Relaxed surfaces of SbTaO5 (P21/c)

Miller indices refer to the conventional cell with roughly a = 12.7 Å, b = 4.8 Å, c = 5.5 Å, beta = 104.1°. A slab's termination, or an adsorbate's site, needn't be the most stable one. Unless it was free, the lattice is the bulk crystal's, which may come from another functional.

A (100) slab (20 O, 4 Sb and 4 Ta atoms), relaxed in r2SCAN:
28
Lattice="4.8349 0 0 0 5.4814 0 0 0 26.21" pbc="T T F"
O 3.461 0.374 7.426
O 3.792 3.114 7.426
O 1.045 0.69 8.242
Ta 2.548 1.88 8.234
O 1.373 3.43 8.242
Ta 4.704 4.62 8.234
O 3.16 1.793 10.023
O 4.092 4.534 10.023
O 0.812 2.587 11.27
O 1.605 5.328 11.27
Sb 2.36 1.528 11.735
Sb 0.058 4.269 11.735
O 4.002 0.465 12.525
O 3.25 3.205 12.525
O 1.585 1.58 13.685
O 0.833 4.321 13.685
Sb 4.777 0.517 14.475
Sb 2.475 3.257 14.475
O 4.023 2.198 14.939
O 3.229 4.939 14.939
O 0.743 0.252 16.187
O 1.675 2.992 16.187
Ta 0.131 0.166 17.976
O 3.462 1.355 17.968
Ta 2.287 2.906 17.976
O 3.79 4.096 17.968
O 1.043 1.671 18.784
O 1.374 4.412 18.784

A (100) slab (20 O, 4 Sb and 4 Ta atoms), relaxed in r2SCAN:
28
Lattice="4.8349 0 0 0 5.4814 0 0 0 26.1589" pbc="T T F"
O 0.927 1.835 7.361
O 1.49 4.576 7.361
Sb 2.308 0.702 8.156
O 3.307 2.402 8.236
Sb 0.109 3.443 8.156
O 3.945 5.142 8.236
O 1.701 0.59 9.967
O 0.716 3.331 9.967
O 3.91 1.469 11.315
O 3.342 4.21 11.315
Ta 2.399 0.262 11.703
Ta 0.019 3.002 11.703
O 1.558 2.04 12.524
O 0.86 4.781 12.524
O 3.277 0.353 13.635
O 3.975 3.094 13.635
Ta 2.436 2.131 14.456
Ta 4.816 4.872 14.456
O 0.925 0.924 14.844
O 1.493 3.665 14.844
O 3.134 1.803 16.192
O 4.118 4.543 16.192
O 0.89 2.732 17.923
O 1.528 5.473 17.923
Sb 2.527 1.691 18.003
Sb 4.726 4.431 18.003
O 3.908 0.558 18.798
O 3.345 3.298 18.798

A (110) slab (60 O, 12 Sb and 12 Ta atoms), relaxed in r2SCAN:
84
Lattice="5.4814 0 0 2.3929 13.3349 0 0 0 30.9315" pbc="T T F"
O 4.754 4.763 7.47
O 2.859 13.23 8.811
O 3.392 9.732 9.103
Ta 4.894 5.03 9.163
O 4.517 6.975 9.182
O 5.732 2.955 9.319
Sb 3.335 11.545 9.587
Ta 5.696 1.362 10.142
O 1.111 5.353 10.09
O 5.047 12.087 10.116
O 5.93 9.556 10.212
O 3.487 4.366 10.289
Sb 4.373 8.393 10.418
O 4.11 1.189 10.998
O 2.644 7.868 11.046
O 2.137 11.805 11.006
O 1.531 1.102 11.456
Ta 1.999 4.499 11.467
Sb 5.928 11.011 11.532
O 5.328 7.48 11.874
O 5.917 3.494 12.015
O 4.196 10.126 12.036
O 3.125 3.11 12.605
Sb 1.565 7.735 12.643
Ta 3.025 1.064 12.699
O 5.666 12.506 12.728
O 1.979 5.854 12.75
O 7.023 9.786 12.768
O 4.568 5.452 13.646
O 4.778 1.423 13.701
Ta 4.866 3.579 13.652
O 2.939 12.105 13.669
O 3.211 8.124 13.801
Sb 3.26 10.213 13.821
O 2.015 1.201 14.38
O 5.962 7.831 14.491
O 0.906 3.537 14.74
O 4.957 10.38 14.659
Ta 0.264 0.12 14.953
Sb 4.274 6.79 14.998
O 3.687 3.31 15.236
O 2.203 10.085 15.433
O 2.582 6.066 15.499
O 6.58 12.841 15.696
Sb 5.993 9.361 15.933
Ta 2.129 2.696 15.979
O 3.88 12.614 16.192
O 5.31 5.771 16.273
O 4.305 8.32 16.44
O 0.378 1.615 16.552
Sb 1.526 5.938 17.11
O 1.574 8.028 17.13
O 3.096 1.394 17.231
O 1.847 4.047 17.263
O 5.699 10.7 17.285
Ta 5.401 12.572 17.28
Ta 4.85 1.753 18.232
O 4.601 3.646 18.204
O 3.244 6.365 18.163
O 2.807 10.297 18.181
Sb 3.221 8.417 18.289
O 7.142 13.041 18.326
O 6.072 6.025 18.896
O 4.35 12.658 18.917
O 4.939 8.672 19.058
Sb 4.339 5.141 19.4
O 0.862 1.715 19.476
Ta 2.787 11.652 19.464
O 3.764 1.628 19.934
O 2.649 4.347 19.925
O 2.142 8.283 19.885
Sb 5.894 7.758 20.513
O 6.78 11.785 20.643
O 4.337 6.596 20.719
Ta 2.178 1.455 20.79
O 5.22 4.064 20.816
O 3.675 10.799 20.841
Sb 1.451 4.606 21.345
O 4.535 13.197 21.613
O 5.751 9.176 21.75
O 1.393 6.42 21.828
Ta 5.373 11.121 21.769
O 1.927 2.922 22.12
O 5.513 11.388 23.462

A (011) slab (60 O, 12 Sb and 12 Ta atoms), relaxed in r2SCAN:
84
Lattice="7.309 0 0 -2.3162 12.5943 0 0 0 27.163" pbc="T T F"
O -1.265 10.361 7.393
O 5.441 6.681 8.264
O 1.581 10.375 8.362
O 1.576 6.985 8.598
O 3.754 8.795 8.573
Sb -0.299 10.663 8.893
O 5.937 3.993 9.04
Ta 3.646 6.874 9.015
O 0.066 12.562 9.072
Ta -0.21 7.051 9.15
O 3.205 5.022 9.296
Sb 3.175 10.405 9.359
O -0.433 8.789 9.644
O 4.888 11.373 9.702
O 2.65 12.324 10.162
O 3.399 2.203 10.315
O 0.968 3.664 10.444
Ta 6.358 3.938 10.711
O -0.291 6.002 10.695
O 4.069 7.13 10.742
Sb 3.037 0.371 10.845
Ta 2.758 3.908 10.799
Sb 6.739 0.319 10.916
O 2.844 9.691 11.082
O 0.253 10.942 11.067
O 6.086 2.055 11.166
O 1.194 0.801 11.393
O 4.633 4.638 11.564
O 2.195 5.68 11.944
O 0.7 8.208 12.177
O 5.468 9.54 12.181
O 3.88 0.52 12.569
O 4.174 11.873 12.574
O 2.622 3.207 12.7
Ta 4.107 6.285 12.675
Ta 0.511 6.37 12.721
Sb 3.654 9.8 12.796
Sb -0.041 9.869 12.781
O -0.144 4.399 12.906
O 5.875 6.682 12.99
O 3.398 7.988 13.288
O 1.829 10.536 13.446
O -0.526 11.711 13.717
O 0.221 1.665 13.875
O 5.053 2.971 14.173
O 3.764 5.254 14.257
Ta 3.109 3.284 14.442
Sb 1.344 12.379 14.382
Sb 4.958 12.447 14.367
Ta -0.488 3.368 14.488
O 0.998 6.447 14.463
O -0.261 9.133 14.594
O 4.438 10.375 14.589
O 5.46 0.113 14.982
O 2.919 1.445 14.986
O 1.425 3.973 15.219
O 6.296 5.015 15.599
O 2.425 8.853 15.77
O 4.842 7.599 15.997
O 1.05 11.305 16.096
O -1.541 12.557 16.081
Sb 4.19 9.334 16.247
Sb 0.583 9.282 16.318
O -0.45 2.523 16.421
Ta 0.862 5.746 16.364
O 3.91 3.651 16.468
Ta 4.57 5.715 16.452
O 2.652 5.989 16.719
O 0.22 7.451 16.848
O -1.347 9.924 17.001
O 4.053 0.865 17.519
O 3.724 10.875 17.461
Sb -1.872 11.843 17.804
O 0.415 4.632 17.867
Ta 3.829 2.602 18.013
Ta -0.026 2.779 18.148
O 4.991 5.66 18.123
O 1.237 9.686 18.091
Sb 1.602 11.585 18.27
O -0.134 0.858 18.59
O 2.043 2.669 18.565
O -0.278 11.872 18.801
O 5.487 2.972 18.899
O 2.568 11.887 19.77

A (010) slab (60 O, 12 Sb and 12 Ta atoms), relaxed in r2SCAN:
84
Lattice="5.4814 0 0 2.3929 12.4275 0 0 0 32.5368" pbc="T T F"
O 4.728 6.883 7.485
O 4.599 9.484 8.393
Ta 4.91 7.482 9.089
Sb 4.212 10.916 9.53
O 1.773 0.383 9.728
O 5.6 5.696 9.839
O 6.555 8.111 9.917
O 2.473 10.38 9.991
O 3.476 7.385 10.366
O 0.575 2.95 10.535
O 4.68 0.412 10.765
O 5.34 10.452 10.957
Ta 5.673 4.626 11.331
Sb 0.851 1.246 11.385
Ta 1.985 7.729 11.486
Sb 7.031 11.089 11.569
O 2.53 1.746 12.154
O 4.067 4.462 12.152
O 5.894 6.812 12.257
O 1.897 9.357 12.366
O 3.304 11.755 12.376
O 1.515 4.537 12.708
O 5.322 1.83 12.999
O 3.12 6.785 12.981
O 4.56 9.305 13.204
O 5.993 11.818 13.173
Sb 3.615 1.384 13.72
Ta 2.997 4.887 13.809
Ta 4.855 7.555 13.837
Sb 4.281 11.041 13.998
O 3.306 3.123 14.47
O 4.789 5.592 14.622
O 1.942 0.587 14.683
O 2.596 10.568 14.738
O 6.409 7.921 14.807
O 4.671 0.584 15.418
O 2.023 5.625 15.357
O 3.69 7.89 15.387
O 6.062 3.098 15.491
O 5.323 10.569 15.546
Ta 5.762 4.806 16.227
Sb 0.864 1.354 16.273
Ta 2.112 7.622 16.31
Sb 7.011 11.073 16.263
O 2.552 1.859 16.991
O 1.812 9.33 17.045
O 4.185 4.538 17.15
O 3.203 11.843 17.119
O 5.851 6.802 17.18
O 1.465 4.507 17.73
O 5.278 1.86 17.799
O 3.085 6.835 17.915
O 5.933 11.841 17.853
O 4.568 9.304 18.067
Sb 3.593 1.386 18.539
Ta 3.019 4.873 18.7
Ta 4.878 7.54 18.727
Sb 4.26 11.044 18.817
O 3.314 3.122 19.332
O 1.881 0.609 19.364
O 2.552 10.597 19.538
O 4.754 5.642 19.556
O 6.359 7.891 19.829
O 4.57 0.672 20.161
O 5.977 3.07 20.171
O 1.98 5.615 20.28
O 3.807 7.965 20.384
O 5.344 10.681 20.382
Sb 0.843 1.339 20.968
Ta 5.889 4.698 21.05
Ta 2.201 7.801 21.206
Sb 7.023 11.182 21.152
O 2.534 1.976 21.58
O 3.194 12.016 21.772
O 7.299 9.478 22.002
O 4.399 5.043 22.171
O 5.401 2.048 22.546
O 1.32 4.316 22.62
O 2.274 6.731 22.698
O 6.101 12.045 22.809
Sb 3.662 1.511 23.006
Ta 2.964 4.945 23.448
O 3.276 2.943 24.144
O 3.146 5.544 25.052
